Relaxed structures from a DFT study of Ru(EtCp)2 adsorbed on bare NiSi(010), in the setting Pnma, whose b is the shortest axis

They can include metastable forms and reference structures, such as a clean host or a free molecule. Learned potentials proposed many of the starting structures, and made any amorphous part.

A slab (C14H18Ni80RuSi80), relaxed in r2SCAN+rVV10 with the first 64 atoms held:
193
Lattice="15.057 0 0 -1.2938 15.0013 0 0 0 31" pbc="T T F"
Si 0.959 0.353 5
Si 8.488 0.353 5
Si 4.033 0.986 5
Si 11.562 0.986 5
Ni 6.283 1.199 5
Ni 13.811 1.199 5
Ni 0.978 2.612 5
Ni 8.506 2.612 5
Si 4.4 4.103 5
Si 11.929 4.103 5
Si -0.054 4.736 5
Si 7.474 4.736 5
Ni 2.195 4.949 5
Ni 9.724 4.949 5
Ni 4.419 6.363 5
Ni 11.947 6.363 5
Si 0.312 7.853 5
Si 7.841 7.853 5
Si 3.386 8.487 5
Si 10.915 8.487 5
Ni 5.636 8.699 5
Ni 13.165 8.699 5
Ni 0.331 10.113 5
Ni 7.859 10.113 5
Si 3.753 11.604 5
Si 11.282 11.604 5
Si -0.701 12.237 5
Si 6.827 12.237 5
Ni 1.548 12.45 5
Ni 9.077 12.45 5
Ni 3.772 13.863 5
Ni 11.3 13.863 5
Ni 2.463 1.138 6.674
Ni 9.991 1.138 6.674
Ni 4.686 2.551 6.674
Ni 12.215 2.551 6.674
Si 6.936 2.764 6.674
Si 14.464 2.764 6.674
Si 2.482 3.398 6.674
Si 10.01 3.398 6.674
Ni 5.904 4.888 6.674
Ni 13.432 4.888 6.674
Ni 0.599 6.302 6.674
Ni 8.127 6.302 6.674
Si 2.848 6.515 6.674
Si 10.377 6.515 6.674
Si 5.922 7.148 6.674
Si 13.451 7.148 6.674
Ni 1.816 8.639 6.674
Ni 9.344 8.639 6.674
Ni 4.04 10.052 6.674
Ni 11.568 10.052 6.674
Si 6.289 10.265 6.674
Si 13.818 10.265 6.674
Si 1.835 10.898 6.674
Si 9.363 10.898 6.674
Ni 5.257 12.389 6.674
Ni 12.785 12.389 6.674
Ni -0.048 13.802 6.674
Ni 7.48 13.802 6.674
Si 2.201 14.015 6.674
Si 9.73 14.015 6.674
Si 5.275 14.649 6.674
Si 12.804 14.649 6.674
Si 8.367 0.459 8.202
Si 11.684 0.87 8.2
Si 11.8 4.223 8.187
Si 0.07 4.629 8.191
Si 0.19 7.967 8.192
Si 3.513 8.373 8.191
Si 3.637 11.718 8.196
Si 6.946 12.131 8.2
Si 1.052 0.298 8.417
Si 3.962 1.068 8.437
Ni 13.914 1.143 8.388
Ni 6.225 1.276 8.366
Ni 1.064 2.562 8.379
Ni 8.453 2.699 8.355
Si 4.49 4.043 8.426
Si 7.409 4.816 8.423
Ni 2.292 4.906 8.351
Ni 9.662 5.033 8.371
Ni 4.506 6.31 8.367
Ni 11.893 6.459 8.351
Si 7.931 7.798 8.424
Si 10.848 8.572 8.424
Ni 5.735 8.655 8.354
Ni 13.105 8.779 8.362
Ni 7.944 10.066 8.369
Ni 0.28 10.201 8.355
Si 11.367 11.544 8.425
Si -0.763 12.314 8.418
Ni 9.168 12.406 8.354
Ni 1.494 12.529 8.376
Ni 11.383 13.809 8.369
Ni 3.721 13.954 8.353
Ni 10.002 1.128 9.638
Ni 12.196 2.571 9.614
Ni 13.438 4.893 9.617
Ni 0.589 6.32 9.626
Ni 1.834 8.628 9.623
Ni 4.039 10.061 9.623
Ni 5.271 12.384 9.644
Ni 7.469 13.815 9.648
Si 14.415 2.861 9.894
Si 10.082 3.366 9.909
Si 2.813 6.586 9.906
Si 13.523 7.125 9.911
Si 6.257 10.337 9.914
Si 1.92 10.86 9.908
Si 9.692 14.082 9.917
Si 5.341 14.622 9.918
Si 6.97 2.688 10.168
Si 2.421 3.422 10.159
Ni 5.978 4.887 10.246
Ni 8.122 6.377 10.25
Si 10.418 6.447 10.166
Si 5.85 7.178 10.166
Si 13.844 10.16 10.164
Si 9.288 10.931 10.168
Ni 12.858 12.371 10.245
Ni -0.048 13.859 10.222
Si 2.248 13.952 10.174
Si 12.739 14.655 10.187
Ni 2.532 1.127 10.281
Ni 4.679 2.619 10.256
Ni 9.421 8.637 10.255
Ni 11.554 10.121 10.252
Ni 13.525 1.532 11.476
Ni 8.854 2.35 11.523
Ni 1.899 5.269 11.504
Ni 12.304 6.093 11.524
Ni 5.341 9.027 11.523
Ni 0.693 9.824 11.514
Ni 8.785 12.774 11.533
Ni 4.121 13.603 11.538
Si 8.719 0.028 11.595
Si 0.669 0.682 11.648
Ni 6.601 1.009 11.613
Si 11.221 1.202 11.581
Ni 0.751 2.931 11.585
Si 12.166 3.767 11.581
Si 4.107 4.453 11.63
Si 7.851 4.468 11.624
Ni 10.053 4.759 11.599
Si -0.414 4.961 11.573
Ni 4.198 6.671 11.601
Si 0.554 7.505 11.593
Si 7.541 8.205 11.632
Si 11.292 8.213 11.643
Ni 13.498 8.492 11.624
Si 3.036 8.698 11.582
Ni 7.642 10.423 11.611
Si 4.014 11.271 11.572
Si -0.295 11.933 11.566
Si 10.978 11.95 11.639
Ni 1.894 12.249 11.604
Si 6.48 12.447 11.599
Ni 11.079 14.172 11.615
Si 4.396 0.723 11.676
H 1.671 2.887 13.405
H 0.674 14.573 13.48
H 13.396 13.179 13.643
C 0.989 0.001 13.697
C 13.58 14.175 14.017
H 1.572 12.427 14.344
H 2.806 2.026 14.409
C 1.776 2.398 14.405
C 0.83 1.255 14.466
H 3.242 11.949 14.65
C 12.661 14.986 14.727
C 14.567 1.246 14.998
H 11.665 14.692 15.025
C 2.286 12.159 15.131
H 0.582 3.929 15.362
H 2.313 4.247 15.374
H 14.105 2.059 15.535
C 1.562 3.462 15.467
H 1.935 11.232 15.589
H 2.858 14.168 15.674
Ru -0.561 14.654 15.897
C 2.431 13.28 16.15
H 1.632 3.029 16.468
H -0.148 11.857 16.629
C 1.16 13.664 16.839
H 3.152 12.978 16.92
C -0.012 12.858 17.008
H 2.899 0.742 17.532
C 0.91 14.919 17.483
C -0.973 13.608 17.749
H 13.099 13.273 18.034
C -0.402 14.887 18.044
H 0.413 0.682 18.593

A slab (C14H18Ni80RuSi80), relaxed in r2SCAN+rVV10 with the first 64 atoms held:
193
Lattice="15.057 0 0 -1.2938 15.0013 0 0 0 31" pbc="T T F"
Si 0.959 0.353 5
Si 8.488 0.353 5
Si 4.033 0.986 5
Si 11.562 0.986 5
Ni 6.283 1.199 5
Ni 13.811 1.199 5
Ni 0.978 2.612 5
Ni 8.506 2.612 5
Si 4.4 4.103 5
Si 11.929 4.103 5
Si -0.054 4.736 5
Si 7.474 4.736 5
Ni 2.195 4.949 5
Ni 9.724 4.949 5
Ni 4.419 6.363 5
Ni 11.947 6.363 5
Si 0.312 7.853 5
Si 7.841 7.853 5
Si 3.386 8.487 5
Si 10.915 8.487 5
Ni 5.636 8.699 5
Ni 13.165 8.699 5
Ni 0.331 10.113 5
Ni 7.859 10.113 5
Si 3.753 11.604 5
Si 11.282 11.604 5
Si -0.701 12.237 5
Si 6.827 12.237 5
Ni 1.548 12.45 5
Ni 9.077 12.45 5
Ni 3.772 13.863 5
Ni 11.3 13.863 5
Ni 2.463 1.138 6.674
Ni 9.991 1.138 6.674
Ni 4.686 2.551 6.674
Ni 12.215 2.551 6.674
Si 6.936 2.764 6.674
Si 14.464 2.764 6.674
Si 2.482 3.398 6.674
Si 10.01 3.398 6.674
Ni 5.904 4.888 6.674
Ni 13.432 4.888 6.674
Ni 0.599 6.302 6.674
Ni 8.127 6.302 6.674
Si 2.848 6.515 6.674
Si 10.377 6.515 6.674
Si 5.922 7.148 6.674
Si 13.451 7.148 6.674
Ni 1.816 8.639 6.674
Ni 9.344 8.639 6.674
Ni 4.04 10.052 6.674
Ni 11.568 10.052 6.674
Si 6.289 10.265 6.674
Si 13.818 10.265 6.674
Si 1.835 10.898 6.674
Si 9.363 10.898 6.674
Ni 5.257 12.389 6.674
Ni 12.785 12.389 6.674
Ni -0.048 13.802 6.674
Ni 7.48 13.802 6.674
Si 2.201 14.015 6.674
Si 9.73 14.015 6.674
Si 5.275 14.649 6.674
Si 12.804 14.649 6.674
Si 8.37 0.462 8.2
Si 11.677 0.878 8.202
Si 11.803 4.22 8.199
Si 0.078 4.618 8.185
Si 0.195 7.97 8.191
Si 3.511 8.378 8.194
Si 3.636 11.714 8.199
Si 6.944 12.129 8.201
Ni 2.297 4.904 8.349
Ni 5.729 8.659 8.348
Si 1.044 0.293 8.425
Si 3.969 1.067 8.424
Ni 13.901 1.153 8.354
Ni 6.226 1.277 8.368
Ni 1.067 2.557 8.37
Ni 8.453 2.702 8.357
Si 4.489 4.047 8.423
Si 7.406 4.821 8.425
Ni 9.661 5.027 8.362
Ni 4.506 6.314 8.369
Ni 11.884 6.465 8.396
Si 7.925 7.796 8.426
Si 10.848 8.575 8.42
Ni 13.107 8.78 8.369
Ni 7.941 10.064 8.367
Ni 0.278 10.205 8.36
Si 11.361 11.548 8.423
Si -0.766 12.318 8.425
Ni 9.164 12.409 8.352
Ni 1.492 12.527 8.368
Ni 11.38 13.816 8.37
Ni 3.72 13.952 8.355
Ni 10 1.133 9.645
Ni 12.204 2.566 9.636
Ni 13.458 4.876 9.611
Ni 0.604 6.31 9.615
Ni 1.836 8.63 9.63
Ni 4.032 10.065 9.639
Ni 5.269 12.38 9.642
Ni 7.467 13.815 9.643
Si 14.427 2.834 9.907
Si 10.082 3.372 9.917
Si 2.82 6.583 9.911
Si 13.561 7.12 9.903
Si 6.252 10.328 9.916
Si 1.912 10.868 9.912
Si 9.688 14.087 9.914
Si 5.346 14.619 9.916
Ni 2.536 1.137 10.249
Si 6.965 2.685 10.16
Si 2.409 3.432 10.164
Ni 5.97 4.89 10.248
Si 10.378 6.435 10.181
Si 5.846 7.193 10.169
Ni 9.4 8.638 10.241
Ni 11.544 10.124 10.244
Si 13.837 10.176 10.176
Si 9.27 10.929 10.17
Ni -0.057 13.872 10.249
Si 2.237 13.945 10.166
Si 12.73 14.677 10.166
Ni 4.674 2.626 10.25
Ni 8.101 6.376 10.259
Ni 12.857 12.383 10.251
Ni 13.519 1.525 11.522
Ni 8.848 2.352 11.526
Ni 1.895 5.283 11.525
Ni 12.299 6.104 11.456
Ni 5.332 9.035 11.543
Ni 0.672 9.84 11.508
Ni 8.777 12.779 11.53
Ni 4.117 13.601 11.528
Si 8.722 0.024 11.597
Si 0.66 0.703 11.629
Si 4.405 0.719 11.634
Ni 6.607 1.008 11.611
Si 11.213 1.197 11.592
Ni 0.76 2.921 11.598
Si 12.174 3.782 11.58
Si 4.096 4.454 11.636
Si 7.832 4.455 11.62
Ni 10.043 4.752 11.632
Si -0.409 4.941 11.578
Ni 4.203 6.671 11.607
Si 0.611 7.504 11.581
Si 11.306 8.231 11.596
Ni 13.541 8.473 11.634
Si 3.036 8.693 11.59
Ni 7.63 10.421 11.617
Si 3.99 11.276 11.591
Si -0.33 11.962 11.624
Si 10.972 11.961 11.615
Ni 1.871 12.258 11.604
Si 6.474 12.443 11.593
Ni 11.08 14.176 11.604
Si 7.525 8.202 11.665
H 9.887 5.808 13.397
H 9.847 9.092 13.548
H 12.262 10.369 13.671
C 10.805 8.626 13.765
C 12.055 9.361 14
C 9.916 6.25 14.42
C 10.949 7.319 14.412
H 9.149 11.109 14.546
H 8.925 6.696 14.552
C 12.981 8.449 14.583
C 12.305 7.217 14.841
H 14.014 8.664 14.811
H 7.5 11.608 14.915
H 11.088 4.599 15.185
H 12.754 6.345 15.291
H 9.352 4.409 15.388
C 10.166 5.133 15.419
C 8.472 11.388 15.358
H 8.852 12.313 15.798
Ru 11.268 8.833 15.92
H 7.868 9.402 15.948
H 10.244 5.529 16.434
C 8.354 10.276 16.392
H 11.001 11.616 16.751
C 9.652 9.843 16.998
C 10.856 10.61 17.114
H 7.694 10.604 17.205
C 9.905 8.565 17.594
H 9.191 7.758 17.663
C 11.84 9.811 17.772
H 12.851 10.11 18.001
C 11.251 8.543 18.07
H 11.739 7.718 18.567

A slab (C14H18Ni80RuSi80), relaxed in r2SCAN+rVV10 with the first 64 atoms held:
193
Lattice="15.057 0 0 -1.2938 15.0013 0 0 0 31" pbc="T T F"
Si 0.959 0.353 5
Si 8.488 0.353 5
Si 4.033 0.986 5
Si 11.562 0.986 5
Ni 6.283 1.199 5
Ni 13.811 1.199 5
Ni 0.978 2.612 5
Ni 8.506 2.612 5
Si 4.4 4.103 5
Si 11.929 4.103 5
Si -0.054 4.736 5
Si 7.474 4.736 5
Ni 2.195 4.949 5
Ni 9.724 4.949 5
Ni 4.419 6.363 5
Ni 11.947 6.363 5
Si 0.312 7.853 5
Si 7.841 7.853 5
Si 3.386 8.487 5
Si 10.915 8.487 5
Ni 5.636 8.699 5
Ni 13.165 8.699 5
Ni 0.331 10.113 5
Ni 7.859 10.113 5
Si 3.753 11.604 5
Si 11.282 11.604 5
Si -0.701 12.237 5
Si 6.827 12.237 5
Ni 1.548 12.45 5
Ni 9.077 12.45 5
Ni 3.772 13.863 5
Ni 11.3 13.863 5
Ni 2.463 1.138 6.674
Ni 9.991 1.138 6.674
Ni 4.686 2.551 6.674
Ni 12.215 2.551 6.674
Si 6.936 2.764 6.674
Si 14.464 2.764 6.674
Si 2.482 3.398 6.674
Si 10.01 3.398 6.674
Ni 5.904 4.888 6.674
Ni 13.432 4.888 6.674
Ni 0.599 6.302 6.674
Ni 8.127 6.302 6.674
Si 2.848 6.515 6.674
Si 10.377 6.515 6.674
Si 5.922 7.148 6.674
Si 13.451 7.148 6.674
Ni 1.816 8.639 6.674
Ni 9.344 8.639 6.674
Ni 4.04 10.052 6.674
Ni 11.568 10.052 6.674
Si 6.289 10.265 6.674
Si 13.818 10.265 6.674
Si 1.835 10.898 6.674
Si 9.363 10.898 6.674
Ni 5.257 12.389 6.674
Ni 12.785 12.389 6.674
Ni -0.048 13.802 6.674
Ni 7.48 13.802 6.674
Si 2.201 14.015 6.674
Si 9.73 14.015 6.674
Si 5.275 14.649 6.674
Si 12.804 14.649 6.674
Si 8.365 0.467 8.194
Si 11.678 0.881 8.198
Si 11.807 4.226 8.198
Si 0.073 4.617 8.186
Si 0.186 7.973 8.19
Si 3.516 8.374 8.189
Si 3.637 11.715 8.196
Si 6.943 12.127 8.198
Ni 2.296 4.903 8.347
Si 1.045 0.294 8.422
Si 3.97 1.067 8.423
Ni 13.903 1.154 8.357
Ni 6.225 1.28 8.371
Ni 1.065 2.558 8.372
Ni 8.452 2.705 8.353
Si 4.49 4.044 8.424
Si 7.404 4.818 8.425
Ni 9.661 5.029 8.357
Ni 4.509 6.311 8.367
Ni 11.893 6.471 8.396
Si 7.926 7.795 8.422
Si 10.849 8.573 8.416
Ni 5.733 8.656 8.354
Ni 13.106 8.78 8.375
Ni 7.939 10.062 8.363
Ni 0.269 10.203 8.382
Si 11.36 11.558 8.405
Si -0.768 12.312 8.422
Ni 9.163 12.411 8.354
Ni 1.491 12.525 8.37
Ni 11.381 13.819 8.374
Ni 3.722 13.952 8.352
Ni 9.997 1.137 9.633
Ni 12.202 2.57 9.63
Ni 13.459 4.896 9.618
Ni 0.603 6.312 9.6
Ni 1.84 8.624 9.619
Ni 4.037 10.062 9.633
Ni 5.269 12.38 9.642
Ni 7.464 13.818 9.629
Si 14.422 2.844 9.905
Si 10.079 3.373 9.912
Si 2.822 6.577 9.907
Si 6.256 10.336 9.916
Si 1.924 10.863 9.903
Si 9.681 14.101 9.909
Si 5.345 14.619 9.914
Si 13.571 7.154 9.964
Ni 2.537 1.136 10.247
Si 6.977 2.696 10.167
Si 2.415 3.431 10.162
Si 10.369 6.389 10.174
Si 5.836 7.179 10.169
Ni 9.406 8.635 10.24
Ni 11.527 10.142 10.216
Si 13.817 10.094 10.226
Si 9.245 10.926 10.167
Ni 12.86 12.373 10.249
Ni -0.055 13.87 10.244
Si 2.241 13.95 10.163
Si 12.733 14.672 10.168
Ni 4.681 2.626 10.252
Ni 5.977 4.885 10.255
Ni 8.098 6.373 10.254
Ni 13.518 1.526 11.514
Ni 8.859 2.346 11.531
Ni 1.895 5.28 11.522
Ni 12.28 6.079 11.475
Si 11.347 8.197 11.475
Ni 5.339 9.028 11.529
Ni 0.696 9.834 11.497
Ni 8.762 12.788 11.515
Ni 4.119 13.6 11.526
Si 8.723 0.021 11.587
Si 0.66 0.7 11.625
Si 4.407 0.72 11.635
Ni 6.609 1.01 11.605
Si 11.203 1.218 11.588
Ni 0.764 2.917 11.591
Si 12.175 3.76 11.592
Si 4.1 4.452 11.639
Ni 10.053 4.726 11.641
Si -0.407 4.932 11.577
Ni 4.194 6.672 11.614
Si 0.652 7.491 11.555
Si 7.528 8.2 11.634
Si 3.043 8.704 11.585
Ni 7.622 10.424 11.631
Si 3.995 11.273 11.59
Si -0.314 11.946 11.571
Si 10.957 11.992 11.557
Ni 1.879 12.257 11.595
Si 6.463 12.452 11.602
Ni 11.07 14.197 11.604
Si 7.843 4.461 11.652
Ni 13.569 8.432 11.809
H 9.481 10.005 13.426
H 12.565 10.959 13.747
H -0.508 9.148 14.032
C 13.49 8.944 14.128
C 12.441 9.934 14.072
C 11.205 9.315 14.459
C 9.855 9.962 14.463
C 12.906 7.726 14.628
H 13.429 6.796 14.788
C 11.51 7.952 14.806
H 9.959 11.006 14.774
H 8.615 8.246 14.939
H 10.794 7.214 15.134
C 8.823 9.248 15.323
H 7.88 9.797 15.324
H 11.644 12.483 15.523
Ru 12.624 9.295 16.12
H 9.172 9.15 16.353
H 10.637 13.644 16.396
C 11.442 12.917 16.505
H 12.337 13.459 16.817
H 14.005 11.701 17.002
H 10.108 11.385 17.239
C 13.488 10.837 17.39
C 11.067 11.837 17.512
H 0.082 9.338 17.608
C 14.092 9.581 17.71
C 12.084 10.749 17.655
C 11.833 9.421 18.137
C 13.069 8.707 18.179
H 10.867 9.036 18.429
H 13.202 7.683 18.494
H 10.911 12.298 18.496

A slab (C14H18Ni80RuSi80), relaxed in r2SCAN+rVV10 with the first 64 atoms held:
193
Lattice="15.057 0 0 -1.2938 15.0013 0 0 0 31" pbc="T T F"
Si 0.959 0.353 5
Si 8.488 0.353 5
Si 4.033 0.986 5
Si 11.562 0.986 5
Ni 6.283 1.199 5
Ni 13.811 1.199 5
Ni 0.978 2.612 5
Ni 8.506 2.612 5
Si 4.4 4.103 5
Si 11.929 4.103 5
Si -0.054 4.736 5
Si 7.474 4.736 5
Ni 2.195 4.949 5
Ni 9.724 4.949 5
Ni 4.419 6.363 5
Ni 11.947 6.363 5
Si 0.312 7.853 5
Si 7.841 7.853 5
Si 3.386 8.487 5
Si 10.915 8.487 5
Ni 5.636 8.699 5
Ni 13.165 8.699 5
Ni 0.331 10.113 5
Ni 7.859 10.113 5
Si 3.753 11.604 5
Si 11.282 11.604 5
Si -0.701 12.237 5
Si 6.827 12.237 5
Ni 1.548 12.45 5
Ni 9.077 12.45 5
Ni 3.772 13.863 5
Ni 11.3 13.863 5
Ni 2.463 1.138 6.674
Ni 9.991 1.138 6.674
Ni 4.686 2.551 6.674
Ni 12.215 2.551 6.674
Si 6.936 2.764 6.674
Si 14.464 2.764 6.674
Si 2.482 3.398 6.674
Si 10.01 3.398 6.674
Ni 5.904 4.888 6.674
Ni 13.432 4.888 6.674
Ni 0.599 6.302 6.674
Ni 8.127 6.302 6.674
Si 2.848 6.515 6.674
Si 10.377 6.515 6.674
Si 5.922 7.148 6.674
Si 13.451 7.148 6.674
Ni 1.816 8.639 6.674
Ni 9.344 8.639 6.674
Ni 4.04 10.052 6.674
Ni 11.568 10.052 6.674
Si 6.289 10.265 6.674
Si 13.818 10.265 6.674
Si 1.835 10.898 6.674
Si 9.363 10.898 6.674
Ni 5.257 12.389 6.674
Ni 12.785 12.389 6.674
Ni -0.048 13.802 6.674
Ni 7.48 13.802 6.674
Si 2.201 14.015 6.674
Si 9.73 14.015 6.674
Si 5.275 14.649 6.674
Si 12.804 14.649 6.674
Si 8.37 0.461 8.2
Si 11.676 0.879 8.203
Si 11.804 4.219 8.2
Si 0.076 4.618 8.187
Si 0.195 7.969 8.191
Si 3.51 8.378 8.194
Si 3.637 11.714 8.199
Si 6.944 12.129 8.201
Ni 2.295 4.904 8.349
Ni 5.728 8.659 8.348
Si 1.044 0.294 8.424
Si 3.969 1.067 8.424
Ni 13.901 1.154 8.354
Ni 6.226 1.276 8.367
Ni 1.066 2.558 8.37
Ni 8.453 2.702 8.356
Si 4.488 4.047 8.423
Si 7.407 4.82 8.424
Ni 9.661 5.027 8.362
Ni 4.505 6.314 8.369
Ni 11.884 6.464 8.396
Si 7.924 7.797 8.425
Si 10.849 8.574 8.42
Ni 13.108 8.78 8.37
Ni 7.941 10.064 8.367
Ni 0.279 10.204 8.359
Si 11.362 11.548 8.423
Si -0.765 12.318 8.423
Ni 9.164 12.41 8.352
Ni 1.493 12.527 8.368
Ni 11.38 13.816 8.37
Ni 3.721 13.952 8.355
Ni 10 1.133 9.646
Ni 12.203 2.566 9.64
Ni 13.456 4.876 9.615
Ni 0.603 6.309 9.617
Ni 1.835 8.63 9.631
Ni 4.031 10.064 9.639
Ni 5.269 12.381 9.644
Ni 7.467 13.815 9.645
Si 14.427 2.834 9.908
Si 10.081 3.372 9.918
Si 2.819 6.583 9.911
Si 13.559 7.119 9.903
Si 6.251 10.328 9.914
Si 1.911 10.868 9.912
Si 9.688 14.087 9.914
Si 5.346 14.619 9.917
Ni 2.536 1.137 10.249
Ni 4.673 2.626 10.25
Si 6.964 2.684 10.159
Si 2.408 3.432 10.164
Ni 5.969 4.889 10.246
Si 10.378 6.437 10.181
Si 5.844 7.191 10.167
Ni 9.401 8.639 10.241
Ni 11.547 10.123 10.244
Si 13.84 10.179 10.174
Si 9.274 10.929 10.168
Ni 12.859 12.385 10.249
Ni -0.056 13.873 10.249
Si 2.238 13.946 10.166
Si 12.732 14.678 10.165
Ni 8.1 6.375 10.256
Ni 13.521 1.523 11.523
Ni 8.847 2.352 11.526
Ni 1.895 5.282 11.526
Ni 12.296 6.108 11.46
Ni 5.332 9.034 11.541
Ni 0.672 9.841 11.509
Ni 8.78 12.776 11.529
Ni 4.116 13.602 11.528
Si 8.722 0.024 11.598
Si 0.661 0.702 11.631
Si 4.404 0.719 11.635
Ni 6.606 1.008 11.612
Si 11.214 1.196 11.593
Ni 0.761 2.921 11.599
Si 12.17 3.785 11.582
Si 4.096 4.453 11.637
Si 7.829 4.454 11.618
Ni 10.04 4.755 11.63
Si -0.409 4.94 11.581
Ni 4.202 6.671 11.607
Si 0.609 7.505 11.583
Si 11.304 8.236 11.601
Ni 13.539 8.476 11.631
Si 3.036 8.692 11.591
Ni 7.632 10.419 11.612
Si 3.989 11.276 11.59
Si -0.33 11.963 11.626
Si 10.979 11.96 11.612
Ni 1.871 12.259 11.604
Si 6.476 12.44 11.594
Ni 11.083 14.175 11.602
Si 7.525 8.203 11.658
H 9.84 5.838 13.395
H 9.866 9.163 13.54
H 12.32 10.353 13.696
C 10.803 8.662 13.767
C 12.075 9.352 14.021
C 9.83 6.311 14.403
C 10.893 7.349 14.415
H 8.847 6.789 14.472
H 9.566 11.422 14.539
C 12.96 8.409 14.616
C 12.239 7.2 14.862
H 13.996 8.588 14.857
H 8.017 12.198 14.85
H 10.913 4.656 15.284
H 12.652 6.313 15.316
C 8.914 11.803 15.329
H 9.163 4.515 15.388
C 9.993 5.22 15.447
H 7.952 9.938 15.837
H 9.428 12.638 15.809
Ru 11.243 8.847 15.931
C 8.558 10.708 16.326
H 10.022 5.644 16.453
H 11.349 11.601 16.89
C 9.737 10.05 16.972
H 7.928 11.127 17.12
C 11.031 10.615 17.193
H 8.925 8.032 17.499
C 9.758 8.72 17.511
C 11.844 9.645 17.856
C 11.051 8.472 18.06
H 12.873 9.774 18.153
H 11.379 7.561 18.537
